Relaxed surfaces of Zr3C2N (P4/nmm)

Miller indices refer to the conventional cell with roughly a = 3.3 Å, c = 14.0 Å. A slab's termination, or an adsorbate's site, needn't be the most stable one. Unless it was free, the lattice is the bulk crystal's, which may come from another functional.

A (001) slab (4 C, 2 N and 6 Zr atoms), relaxed in RPBE:
12
Lattice="3.3193 0 0 0 3.3193 0 0 0 26.8353" pbc="T T F"
N 2.489 2.489 7.527
Zr 0.83 0.83 7.647
C 0.83 0.83 9.792
Zr 2.489 2.489 9.931
C 2.489 2.489 12.223
Zr 0.83 0.83 12.258
C 0.83 0.83 14.612
Zr 2.489 2.489 14.577
Zr 0.83 0.83 16.905
C 2.489 2.489 17.043
Zr 2.489 2.489 19.188
N 0.83 0.83 19.308

A (001) slab with H added as an adsorbate (16 C, 1 H, 8 N and 24 Zr atoms), relaxed in RPBE with the first 24 atoms held:
49
Lattice="6.6387 0 0 0 6.6387 0 0 0 26.8353" pbc="T T F"
N 2.489 2.489 6.277
N 5.809 2.489 6.277
N 2.489 5.809 6.277
N 5.809 5.809 6.277
Zr 0.83 0.83 6.397
Zr 4.149 0.83 6.397
Zr 0.83 4.149 6.397
Zr 4.149 4.149 6.397
C 0.83 0.83 8.542
C 4.149 0.83 8.542
C 0.83 4.149 8.542
C 4.149 4.149 8.542
Zr 2.489 2.489 8.681
Zr 5.809 2.489 8.681
Zr 2.489 5.809 8.681
Zr 5.809 5.809 8.681
Zr 0.83 0.83 11.008
Zr 4.149 0.83 11.008
C 2.489 2.489 10.973
C 5.809 2.489 10.973
Zr 0.83 4.149 11.008
Zr 4.149 4.149 11.008
C 2.489 5.809 10.973
C 5.809 5.809 10.973
Zr 2.489 2.489 13.328
Zr 5.809 2.49 13.33
Zr 2.49 5.809 13.33
Zr 5.809 5.809 13.34
C 0.829 0.829 13.363
C 4.15 0.829 13.363
C 0.829 4.15 13.363
C 4.15 4.15 13.363
Zr 0.844 0.844 15.677
Zr 4.135 0.844 15.676
Zr 0.844 4.135 15.676
Zr 4.135 4.135 15.676
C 2.49 2.49 15.771
C 5.809 2.49 15.805
C 2.49 5.809 15.805
C 5.809 5.809 15.78
Zr 5.809 5.809 17.923
N 0.812 0.812 18.033
N 4.167 0.813 18.034
Zr 5.809 2.489 17.963
N 0.813 4.167 18.034
N 4.166 4.166 18.035
Zr 2.489 5.809 17.963
Zr 2.491 2.491 18.115
H 2.484 2.484 20.076

A (001) slab with H added as an adsorbate (16 C, 1 H, 8 N and 24 Zr atoms), relaxed in RPBE with the first 24 atoms held:
49
Lattice="6.6387 0 0 0 6.6387 0 0 0 26.8353" pbc="T T F"
N 2.489 2.489 6.277
N 5.809 2.489 6.277
N 2.489 5.809 6.277
N 5.809 5.809 6.277
Zr 0.83 0.83 6.397
Zr 4.149 0.83 6.397
Zr 0.83 4.149 6.397
Zr 4.149 4.149 6.397
C 0.83 0.83 8.542
C 4.149 0.83 8.542
C 0.83 4.149 8.542
C 4.149 4.149 8.542
Zr 2.489 2.489 8.681
Zr 5.809 2.489 8.681
Zr 2.489 5.809 8.681
Zr 5.809 5.809 8.681
Zr 0.83 0.83 11.008
Zr 4.149 0.83 11.008
C 2.489 2.489 10.973
C 5.809 2.489 10.973
Zr 0.83 4.149 11.008
Zr 4.149 4.149 11.008
C 2.489 5.809 10.973
C 5.809 5.809 10.973
Zr 2.498 2.498 13.32
Zr 5.801 2.498 13.32
C 4.149 4.149 13.345
Zr 2.498 5.801 13.32
Zr 5.801 5.801 13.32
C 0.83 0.83 13.377
C 4.149 0.83 13.358
C 0.83 4.149 13.358
Zr 0.83 0.83 15.584
Zr 4.149 0.83 15.649
Zr 0.83 4.149 15.649
Zr 4.149 4.149 15.637
C 2.481 2.481 15.792
C 5.817 2.481 15.792
C 2.481 5.817 15.792
C 5.817 5.817 15.792
Zr 2.537 2.537 17.933
Zr 5.762 2.537 17.933
Zr 2.537 5.762 17.933
Zr 5.762 5.762 17.933
N 4.149 0.83 18.075
N 0.83 4.149 18.075
N 4.149 4.149 18.063
N 0.83 0.83 18.355
H 0.83 0.83 19.396

A (001) slab with H added as an adsorbate (16 C, 1 H, 8 N and 24 Zr atoms), relaxed in RPBE with the first 24 atoms held:
49
Lattice="6.6387 0 0 0 6.6387 0 0 0 26.8353" pbc="T T F"
N 2.489 2.489 6.277
N 5.809 2.489 6.277
N 2.489 5.809 6.277
N 5.809 5.809 6.277
Zr 0.83 0.83 6.397
Zr 4.149 0.83 6.397
Zr 0.83 4.149 6.397
Zr 4.149 4.149 6.397
C 0.83 0.83 8.542
C 4.149 0.83 8.542
C 0.83 4.149 8.542
C 4.149 4.149 8.542
Zr 2.489 2.489 8.681
Zr 5.809 2.489 8.681
Zr 2.489 5.809 8.681
Zr 5.809 5.809 8.681
Zr 0.83 0.83 11.008
Zr 4.149 0.83 11.008
C 2.489 2.489 10.973
C 5.809 2.489 10.973
Zr 0.83 4.149 11.008
Zr 4.149 4.149 11.008
C 2.489 5.809 10.973
C 5.809 5.809 10.973
Zr 2.489 2.486 13.327
Zr 5.809 2.488 13.334
Zr 2.489 5.812 13.327
Zr 5.809 5.81 13.334
C 0.829 0.83 13.357
C 4.15 0.83 13.357
C 0.833 4.149 13.374
C 4.146 4.149 13.374
Zr 0.84 0.83 15.682
Zr 4.139 0.83 15.682
Zr 0.846 4.149 15.673
Zr 4.133 4.149 15.673
C 2.489 2.489 15.832
C 5.809 2.501 15.77
C 2.489 5.809 15.832
C 5.809 5.797 15.77
N 0.701 0.83 17.937
N 4.278 0.83 17.937
Zr 5.809 2.467 17.915
Zr 5.809 5.831 17.915
Zr 2.489 2.448 18.056
N 0.853 4.149 18.089
N 4.126 4.149 18.089
Zr 2.489 5.85 18.056
H 2.489 0.83 19.55
